Relaxed structures from a DFT study of NMe3 adsorbed on amorphous HfO2 with 6.7 OH per nm²

They can include metastable forms and reference structures, such as a clean host or a free molecule. Learned potentials proposed many of the starting structures, and made any amorphous part.

A slab (C3H23Hf28NO63), relaxed in r2SCAN+rVV10 with the first 49 atoms held:
118
Lattice="11.0452 0 0 -0.3012 10.8186 0 0 0 34" pbc="T T F"
H 3.936 6.808 5
O 4.146 7.473 5.655
H 0.503 1.544 6.021
H 2.618 3.776 6.006
O 1.034 0.885 6.479
O 1.971 3.436 6.627
H 6.892 8.544 6.691
O 1.544 9.102 6.869
O 9.528 8.735 7.066
Hf 3.057 7.979 7.209
H 4.377 10.627 7.22
O 2.018 6.307 7.3
O 4.565 9.685 7.311
O 6.901 8.257 7.61
Hf -0.088 9.996 7.559
O 10.165 4.413 7.75
Hf 2.333 1.742 7.914
O 4.261 1.958 7.916
Hf 1.026 4.792 7.981
H 6.879 6.044 7.958
O 9.872 0.572 8.287
O 6.962 5.309 8.578
O 7.571 2.533 8.751
Hf 8.725 8.243 8.782
O 1.72 0.124 8.932
Hf 5.617 9.168 9.042
O 1.548 3.061 9.13
Hf 8.717 4.309 9.109
O 3.958 7.954 9.117
Hf 5.618 2.347 9.356
O 9.403 6.454 9.389
O 10.53 9.066 9.431
O 5.564 0.263 9.567
Hf 8.797 1.012 9.78
O 7.66 9.826 9.836
O 0.983 5.385 9.872
O 5.046 4.194 9.951
O 6.887 7.56 9.973
O 9.74 2.813 10.215
Hf 6.206 5.764 10.69
O 1.466 8.172 10.661
Hf 0.733 10.249 10.7
Hf -0.152 6.857 10.828
Hf 0.517 3.438 10.92
O 7.726 4.499 10.956
O 4.279 2.079 11.061
O 6.846 1.814 11.203
Hf 3.387 7.977 11.179
O 5.192 9.052 11.168
O 9.964 0.163 11.246
O 0.989 1.478 11.335
O 4.178 6.113 11.335
O 2.794 10.161 11.54
Hf 5.184 0.3 11.637
O 10.288 5.042 11.584
Hf 4.032 3.993 11.775
O 9.392 8.092 11.79
Hf 7.366 8.722 11.771
O 2.087 3.895 12.152
O 6.73 6.893 12.479
Hf 7.478 3.117 12.618
O 5.78 4.247 12.614
O 6.68 10.47 12.559
O 0.448 9.893 12.715
O 0.382 6.869 12.915
Hf 10.773 1.057 12.962
O -0.082 3.154 13.192
O 3.007 8.11 13.249
O 8.851 1.715 13.266
O 4.379 0.195 13.5
Hf 10.213 5.15 13.566
Hf 10.142 8.575 13.732
Hf 2.233 10.076 13.736
O 8.279 4.68 13.817
H 5.806 4.835 13.946
O 7.939 8.754 13.87
O 3.19 5.227 14.018
O 1.547 1.228 14.066
Hf 1.847 3.316 14.133
O 6.566 1.898 14.161
O 3.888 2.879 14.232
Hf 7.941 0.156 14.262
O 9.655 10.491 14.34
Hf 7.407 6.687 14.382
Hf 1.907 6.808 14.377
O 9.448 6.822 14.622
O 0.728 5.038 14.808
O 5.883 5.272 14.87
O 0.971 8.617 14.864
Hf 4.89 1.323 15.057
O 6.058 10.581 15.613
H 9.767 2.802 15.684
O 3.075 10.667 15.689
H 10.809 1.361 15.85
Hf 4.149 4.676 15.784
H 5.925 9.634 15.807
O 6.595 7.633 15.957
O 2.304 3.583 16.227
O 2.919 6.445 16.186
C 10.012 1.943 16.311
H 2.46 10.707 16.426
N 8.811 1.11 16.471
H 1.625 4.19 16.547
H 6.01 7.116 16.532
O 4.894 2.773 16.624
H 7.508 2.754 16.579
H 9.662 10.2 16.79
H 3.121 6.9 17.006
C 7.816 1.909 17.195
H 10.363 2.304 17.287
C 8.852 10.742 17.276
H 6.951 1.288 17.413
H 7.98 10.092 17.359
O 4.872 5.5 17.498
H 4.873 2.734 17.581
H 5.648 5.136 17.93
H 8.237 2.278 18.141
H 9.475 0.222 18.283

A slab (C3H23Hf28NO63), relaxed in r2SCAN+rVV10 with the first 49 atoms held:
118
Lattice="11.0452 0 0 -0.3012 10.8186 0 0 0 34" pbc="T T F"
H 3.936 6.808 5
O 4.146 7.473 5.655
H 0.503 1.544 6.021
H 2.618 3.776 6.006
O 1.034 0.885 6.479
O 1.971 3.436 6.627
H 6.892 8.544 6.691
O 1.544 9.102 6.869
O 9.528 8.735 7.066
Hf 3.057 7.979 7.209
H 4.377 10.627 7.22
O 2.018 6.307 7.3
O 4.565 9.685 7.311
O 6.901 8.257 7.61
Hf -0.088 9.996 7.559
O 10.165 4.413 7.75
Hf 2.333 1.742 7.914
O 4.261 1.958 7.916
Hf 1.026 4.792 7.981
H 6.879 6.044 7.958
O 9.872 0.572 8.287
O 6.962 5.309 8.578
O 7.571 2.533 8.751
Hf 8.725 8.243 8.782
O 1.72 0.124 8.932
Hf 5.617 9.168 9.042
O 1.548 3.061 9.13
Hf 8.717 4.309 9.109
O 3.958 7.954 9.117
Hf 5.618 2.347 9.356
O 9.403 6.454 9.389
O 10.53 9.066 9.431
O 5.564 0.263 9.567
Hf 8.797 1.012 9.78
O 7.66 9.826 9.836
O 0.983 5.385 9.872
O 5.046 4.194 9.951
O 6.887 7.56 9.973
O 9.74 2.813 10.215
Hf 6.206 5.764 10.69
O 1.466 8.172 10.661
Hf 0.733 10.249 10.7
Hf -0.152 6.857 10.828
Hf 0.517 3.438 10.92
O 7.726 4.499 10.956
O 4.279 2.079 11.061
O 6.846 1.814 11.203
Hf 3.387 7.977 11.179
O 5.192 9.052 11.168
O 9.967 0.164 11.244
O 0.992 1.48 11.337
O 4.177 6.113 11.338
O 2.793 10.163 11.541
Hf 5.186 0.299 11.64
O 10.285 5.041 11.582
Hf 4.033 3.988 11.775
O 9.392 8.094 11.791
Hf 7.367 8.72 11.77
O 2.087 3.912 12.155
O 6.732 6.891 12.479
Hf 7.472 3.118 12.621
O 5.776 4.251 12.624
O 6.685 10.47 12.555
O 0.449 9.891 12.715
O 0.381 6.867 12.909
Hf 10.773 1.057 12.961
O -0.08 3.154 13.189
O 3.007 8.11 13.246
O 8.852 1.719 13.265
O 4.387 0.182 13.501
Hf 10.211 5.146 13.563
Hf 10.143 8.577 13.732
Hf 2.236 10.079 13.736
O 8.274 4.682 13.823
O 7.936 8.751 13.872
H 5.78 4.864 13.961
O 1.545 1.224 14.068
O 6.564 1.891 14.15
Hf 1.847 3.318 14.135
O 3.188 5.224 14.052
O 3.876 2.865 14.224
Hf 7.94 0.159 14.26
O 9.652 10.491 14.338
Hf 7.415 6.685 14.382
Hf 1.904 6.805 14.361
O 9.454 6.821 14.616
O 0.722 5.039 14.809
O 5.863 5.303 14.883
O 0.97 8.612 14.865
Hf 4.89 1.328 15.06
O 6.063 10.588 15.619
H 9.787 2.806 15.676
O 3.071 10.675 15.692
H 10.818 1.357 15.845
Hf 4.147 4.677 15.817
H 5.929 9.644 15.821
O 6.648 7.633 15.986
O 2.297 3.584 16.227
O 2.923 6.484 16.188
C 10.025 1.945 16.304
H 2.441 10.77 16.411
N 8.817 1.123 16.465
H 1.609 4.184 16.541
O 4.904 2.778 16.595
H 7.533 2.783 16.567
H 6.13 7.069 16.575
H 9.654 10.206 16.794
H 2.938 7.012 16.987
C 7.828 1.935 17.185
H 10.378 2.306 17.281
C 8.848 10.758 17.277
H 6.957 1.32 17.402
H 7.972 10.114 17.363
H 5.233 2.94 17.482
O 4.901 5.247 17.595
H 8.249 2.303 18.131
H 4.675 5.931 18.223
H 9.474 0.242 18.282

A slab (C3H23Hf28NO63), relaxed in r2SCAN+rVV10 with the first 49 atoms held:
118
Lattice="11.0452 0 0 -0.3012 10.8186 0 0 0 34" pbc="T T F"
H 3.936 6.808 5
O 4.146 7.473 5.655
H 0.503 1.544 6.021
H 2.618 3.776 6.006
O 1.034 0.885 6.479
O 1.971 3.436 6.627
H 6.892 8.544 6.691
O 1.544 9.102 6.869
O 9.528 8.735 7.066
Hf 3.057 7.979 7.209
H 4.377 10.627 7.22
O 2.018 6.307 7.3
O 4.565 9.685 7.311
O 6.901 8.257 7.61
Hf -0.088 9.996 7.559
O 10.165 4.413 7.75
Hf 2.333 1.742 7.914
O 4.261 1.958 7.916
Hf 1.026 4.792 7.981
H 6.879 6.044 7.958
O 9.872 0.572 8.287
O 6.962 5.309 8.578
O 7.571 2.533 8.751
Hf 8.725 8.243 8.782
O 1.72 0.124 8.932
Hf 5.617 9.168 9.042
O 1.548 3.061 9.13
Hf 8.717 4.309 9.109
O 3.958 7.954 9.117
Hf 5.618 2.347 9.356
O 9.403 6.454 9.389
O 10.53 9.066 9.431
O 5.564 0.263 9.567
Hf 8.797 1.012 9.78
O 7.66 9.826 9.836
O 0.983 5.385 9.872
O 5.046 4.194 9.951
O 6.887 7.56 9.973
O 9.74 2.813 10.215
Hf 6.206 5.764 10.69
O 1.466 8.172 10.661
Hf 0.733 10.249 10.7
Hf -0.152 6.857 10.828
Hf 0.517 3.438 10.92
O 7.726 4.499 10.956
O 4.279 2.079 11.061
O 6.846 1.814 11.203
Hf 3.387 7.977 11.179
O 5.192 9.052 11.168
O 9.96 0.164 11.261
O 0.984 1.48 11.341
O 4.176 6.114 11.335
O 2.794 10.181 11.549
Hf 5.153 0.299 11.636
O 10.296 5.04 11.596
Hf 7.388 8.697 11.741
Hf 4.033 3.993 11.79
O 9.412 8.093 11.796
O 2.084 3.896 12.152
O 6.745 6.888 12.467
O 6.698 10.46 12.481
Hf 7.49 3.132 12.597
O 5.792 4.265 12.608
O 0.453 9.907 12.73
O 0.397 6.869 12.921
Hf 10.789 1.062 12.988
O -0.07 3.155 13.224
O 3.019 8.115 13.243
O 8.863 1.729 13.258
O 4.444 0.133 13.53
Hf 10.239 5.156 13.582
O 8.298 4.694 13.816
Hf 10.166 8.602 13.757
O 7.943 8.767 13.839
Hf 2.257 10.092 13.76
H 5.814 4.894 13.907
O 3.21 5.209 14.012
Hf 7.906 0.134 14.137
O 1.563 1.227 14.073
O 6.567 1.869 14.074
Hf 1.865 3.325 14.142
O 3.894 2.848 14.173
Hf 7.433 6.714 14.378
Hf 1.938 6.804 14.374
O 9.626 10.525 14.398
O 9.473 6.842 14.625
O 0.756 5.035 14.832
O 5.894 5.34 14.831
O 0.997 8.625 14.862
Hf 4.92 1.371 15.068
O 3.109 10.731 15.709
O 6.226 10.711 15.696
H 8.764 2.579 15.757
Hf 4.216 4.688 15.788
O 6.675 7.648 15.98
H 6.112 9.784 15.979
O 2.429 3.527 16.221
O 2.981 6.481 16.154
H 8.405 4.811 16.324
H 2.493 10.813 16.442
O 5.205 2.888 16.508
H 6.103 7.141 16.576
H 1.764 4.059 16.673
C 8.692 2.301 16.811
H 6.144 3.031 16.846
H 8.328 1.276 16.902
H 3.155 6.913 16.993
H 9.7 2.348 17.255
C 8.259 4.578 17.378
N 7.763 3.208 17.484
O 4.862 5.523 17.52
H 7.539 5.282 17.798
H 9.223 4.702 17.896
H 5.36 4.964 18.119
H 7.194 1.81 18.934
C 7.598 2.821 18.881
H 8.551 2.852 19.43
H 6.898 3.501 19.371
